Relaxed structures: I4/mmm MoSi2(001) on Pmc21 AlGaN2(010) [wurtzite (10-10)]

5 cells of MoSi2(001) on 3 of AlGaN2(010), with [100] along [100]; the film is strained by −1.8% and −4.5% in the plane and +1.7% along its normal. The learned potential PET-MAD placed the film on the substrate, for up to three pairs of terminations. DFT then relaxed up to 6 Å on each side of the interface, with the rest of the substrate held and the rest of the film rigid, and the same atoms of each slab alone.

The interface (24 Al, 24 Ga, 15 Mo, 48 N and 30 Si atoms), relaxed in r2SCAN+rVV10:
141
Lattice="3.1415 0 0 0 15.2632 0 0 0 46.08" pbc="T T F"
N 0 1.965 6.888
N 0 7.053 6.888
N 0 12.14 6.888
Ga 3.141 0.17 7.101
Ga 3.141 5.258 7.101
Ga 3.141 10.345 7.101
Al 1.572 2.531 7.65
Al 1.572 7.619 7.65
Al 1.572 12.707 7.65
N 1.571 4.422 7.756
N 1.571 9.51 7.756
N 1.571 14.598 7.756
N 1.57 1.895 9.492
N 1.57 6.983 9.492
N 1.57 12.07 9.492
Al 1.571 0.012 9.576
Al 1.571 5.1 9.576
Al 1.571 10.187 9.576
Ga 3.141 2.53 10.419
N 3.141 4.499 10.401
Ga 3.141 7.618 10.419
N 3.141 9.587 10.401
Ga 3.141 12.706 10.419
N 3.141 14.674 10.401
Ga 0 0.002 12.259
N 0 1.963 12.288
Ga 0 5.09 12.259
N 0 7.051 12.288
Ga 0 10.178 12.259
N 0 12.139 12.288
Al 1.571 2.544 13.16
N 1.571 4.433 13.197
Al 1.571 7.632 13.16
N 1.571 9.52 13.197
Al 1.571 12.72 13.16
N 1.571 14.608 13.197
N 1.571 1.889 14.925
N 1.571 6.976 14.925
N 1.571 12.064 14.925
Al 1.571 0 14.963
Al 1.571 5.088 14.963
Al 1.571 10.176 14.963
N 0 4.507 15.835
N 0 9.595 15.835
N 0 14.683 15.835
Ga 0 2.546 15.864
Ga 0 7.634 15.864
Ga 0 12.722 15.864
Ga 0 0.002 17.694
N 0 1.963 17.723
Ga 0 5.09 17.694
N 0 7.051 17.723
Ga 0 10.178 17.694
N 0 12.139 17.723
Al 1.571 2.544 18.595
N 1.571 4.433 18.633
Al 1.571 7.632 18.595
N 1.571 9.52 18.633
Al 1.571 12.72 18.595
N 1.571 14.608 18.633
Al 1.571 0 20.398
N 1.571 1.889 20.36
Al 1.571 5.088 20.398
N 1.571 6.976 20.36
Al 1.571 10.176 20.398
N 1.571 12.064 20.36
Ga 0 2.546 21.299
N 0 4.507 21.27
Ga 0 7.634 21.299
N 0 9.595 21.27
Ga 0 12.722 21.299
N 0 14.683 21.27
Ga 0.001 0.009 23.116
N 0.004 1.962 23.146
Ga 0 5.098 23.137
N 3.14 7.057 23.137
N 3.141 12.122 23.134
Ga 3.141 10.164 23.156
Al 1.575 2.56 24.01
Al 1.57 7.623 24.014
Al 1.57 12.706 23.988
N 1.572 14.598 24.047
N 1.571 4.438 24.08
N 1.57 9.519 24.139
N 1.583 1.893 25.748
N 1.568 6.913 25.729
N 1.569 12.075 25.739
Al 1.574 0.04 25.784
Al 1.569 5.016 25.888
Al 1.568 10.185 25.936
Ga 3.139 7.511 26.704
Ga 3.14 12.777 26.659
N 0.002 14.837 26.704
Ga 0.015 2.352 26.794
N 3.139 4.371 26.763
N 3.139 9.578 26.873
Si 0 0.139 28.467
Si 3.138 4.14 28.556
Si 3.137 9.771 28.703
Si 3.135 6.761 28.898
Si 3.135 12.681 28.928
Mo 1.539 2.125 29.628
Mo 1.566 5.194 30.196
Mo 1.565 8.287 30.216
Mo 1.565 11.208 30.208
Mo 1.566 14.333 30.18
Si 3.133 0.715 31.243
Si 3.133 3.53 31.255
Si 3.136 6.721 31.462
Si 3.136 9.749 31.502
Si 3.137 12.803 31.455
Si 1.564 2.122 32.749
Si 1.564 5.136 32.732
Si 1.564 14.382 32.719
Si 1.565 8.22 32.779
Si 1.565 11.293 32.778
Mo 3.136 0.598 34.091
Mo 3.136 3.65 34.091
Mo 3.136 6.703 34.091
Mo 3.136 9.756 34.091
Mo 3.136 12.808 34.091
Si 1.565 2.123 35.39
Si 1.565 5.176 35.39
Si 1.565 8.228 35.39
Si 1.565 11.281 35.39
Si 1.565 14.334 35.39
Si 3.133 0.594 36.716
Si 3.133 3.646 36.716
Si 3.133 6.699 36.716
Si 3.133 9.752 36.716
Si 3.133 12.804 36.716
Mo 1.561 2.12 37.966
Mo 1.561 5.172 37.966
Mo 1.561 8.225 37.966
Mo 1.561 11.278 37.966
Mo 1.561 14.33 37.966
Si 3.134 0.593 39.282
Si 3.134 3.645 39.282
Si 3.134 6.698 39.282
Si 3.134 9.75 39.282
Si 3.134 12.803 39.282

The strained slab of I4/mmm MoSi2(001) alone (15 Mo and 30 Si atoms), relaxed in r2SCAN+rVV10:
45
Lattice="3.1415 0 0 0 15.2632 0 0 0 24" pbc="T T F"
Si 3.136 0.615 6.745
Si 3.136 3.668 6.744
Si 3.136 6.72 6.745
Si 3.136 9.773 6.745
Si 3.136 12.826 6.745
Mo 1.565 2.142 8.065
Mo 1.565 5.194 8.065
Mo 1.565 8.247 8.065
Mo 1.565 11.299 8.065
Mo 1.565 14.352 8.065
Si 3.136 0.615 9.338
Si 3.136 3.668 9.338
Si 3.136 6.72 9.338
Si 3.136 9.773 9.338
Si 3.136 12.826 9.338
Si 1.564 2.141 10.665
Si 1.564 5.194 10.664
Si 1.564 8.246 10.664
Si 1.564 11.299 10.664
Si 1.564 14.352 10.665
Mo 3.135 0.615 11.999
Mo 3.135 3.667 11.999
Mo 3.135 6.72 11.999
Mo 3.135 9.773 11.999
Mo 3.135 12.825 11.999
Si 1.564 2.14 13.299
Si 1.564 5.193 13.299
Si 1.564 8.245 13.299
Si 1.564 11.298 13.299
Si 1.564 14.351 13.299
Si 3.132 0.611 14.625
Si 3.132 3.663 14.625
Si 3.132 6.716 14.625
Si 3.132 9.768 14.625
Si 3.132 12.821 14.625
Mo 1.56 2.137 15.874
Mo 1.56 5.189 15.874
Mo 1.56 8.242 15.874
Mo 1.56 11.295 15.874
Mo 1.56 14.347 15.874
Si 3.133 0.61 17.191
Si 3.133 3.662 17.191
Si 3.133 6.715 17.191
Si 3.133 9.767 17.191
Si 3.133 12.82 17.191
